Relaxed structures from a DFT study of these cases:
- solid Zr(C7H7)(C5H4Me) (C7H7 has SMILES C1=CC=C[CH-]C=C1); molecular crystal, 4 formula units per primitive cell
- gaseous Zr(C7H7)(C5H4Me) (C7H7 has SMILES C1=CC=C[CH-]C=C1); 4 formula units per primitive cell

They can include metastable forms, forms that only their symmetry keeps from distorting, and reference structures, such as a clean host or a free molecule. Many lattices were held, and may come from another functional.

The crystal (ZrC13H14), relaxed in rev-vdW-DF2 with the lattice free:
{"group": "P2_1/c", "cell": {"a": 12.283, "b": 8.216, "c": 11.436, "beta": 114.24}, "sites": [["C", "4e", 0.0895, 0.2141, 0.3055], ["C", "4e", 0.1157, 0.6849, 0.0271], ["C", "4e", 0.1259, 0.0984, 0.2348], ["C", "4e", 0.1624, 0.1995, 0.9199], ["C", "4e", 0.1788, 0.5838, 0.1357], ["C", "4e", 0.2018, 0.7312, 0.4957], ["C", "4e", 0.2436, 0.0409, 0.2605], ["C", "4e", 0.2892, 0.2065, 0.9915], ["C", "4e", 0.3039, 0.6056, 0.1727], ["C", "4e", 0.3175, 0.7198, 0.0856], ["C", "4e", 0.3543, 0.0851, 0.3636], ["C", "4e", 0.3746, 0.1975, 0.4667], ["C", "4e", 0.4018, 0.5271, 0.2853], ["H", "4e", 0.0067, 0.7293, 0.2255], ["H", "4e", 0.019, 0.6947, 0.9761], ["H", "4e", 0.0534, 0.0358, 0.1571], ["H", "4e", 0.1144, 0.1289, 0.9647], ["H", "4e", 0.1391, 0.5022, 0.183], ["H", "4e", 0.1835, 0.6445, 0.4178], ["H", "4e", 0.2484, 0.5586, 0.6995], ["H", "4e", 0.3231, 0.1406, 0.0824], ["H", "4e", 0.3865, 0.1043, 0.7903], ["H", "4e", 0.4026, 0.7375, 0.5881], ["H", "4e", 0.4071, 0.5802, 0.3762], ["H", "4e", 0.4324, 0.0157, 0.3699], ["H", "4e", 0.466, 0.2024, 0.5402], ["H", "4e", 0.4891, 0.5445, 0.2813], ["Zr", "4e", 0.2191, 0.0246, 0.453]]}

A free molecule (13 C, 14 H and 1 Zr atoms), relaxed in rev-vdW-DF2:
28
pbc="F F F"
H 1.333 3.273 2.03
H 0.676 1.756 2.683
H 2.177 1.739 1.726
H 2.468 -1.732 -1.062
H 0.79 -2.102 -2.702
H 2.207 -1.42 1.279
H -1.562 -2.244 -2.408
H 0.205 -1.396 2.555
H -2.818 -2.06 -0.402
H -2.033 -1.679 1.807
H -2.417 1.815 -1.306
H -0.135 1.788 -2.761
H -1.733 2.004 1.305
H 1.948 1.96 -1.041
C 1.183 2.201 1.814
C 1.453 -1.858 -0.68
C 0.442 -2.082 -1.668
C 1.296 -1.673 0.732
C -0.976 -2.168 -1.49
C 0.089 -1.658 1.502
C -1.733 -2.056 -0.281
C -1.26 -1.826 1.051
C -1.404 1.872 -0.912
C -0.204 1.858 -1.677
C -1.042 1.97 0.463
C 0.892 1.948 -0.771
C 0.38 2.022 0.559
Zr -0.223 -0.253 -0.344

A free molecule (13 C, 14 H and 1 Zr atoms), relaxed in rev-vdW-DF2:
28
pbc="F F F"
H -0.919 2.227 -3.289
H -1.91 1.944 -1.841
H -0.343 2.779 -1.701
H -1.702 1.92 1.316
H 0.597 2.46 1.57
H -2.745 -0.212 1.433
H 2.423 1.001 1.994
H -1.744 -2.33 1.827
H 2.399 -1.357 2.278
H 0.545 -2.838 2.201
H 0.042 -2.71 -1.869
H 2.428 -1.445 -1.686
H -1.88 -0.822 -2.126
H 1.967 1.218 -1.832
C -0.876 1.967 -2.218
C -1.053 1.093 1.61
C 0.333 1.418 1.762
C -1.681 -0.193 1.678
C 1.434 0.539 2.016
C -1.078 -1.47 1.915
C 1.42 -0.883 2.186
C 0.302 -1.776 2.14
C 0.201 -1.634 -1.896
C 1.456 -0.968 -1.8
C -0.811 -0.639 -2.03
C 1.212 0.434 -1.875
C -0.191 0.646 -2.022
Zr 0.174 -0.369 0.256
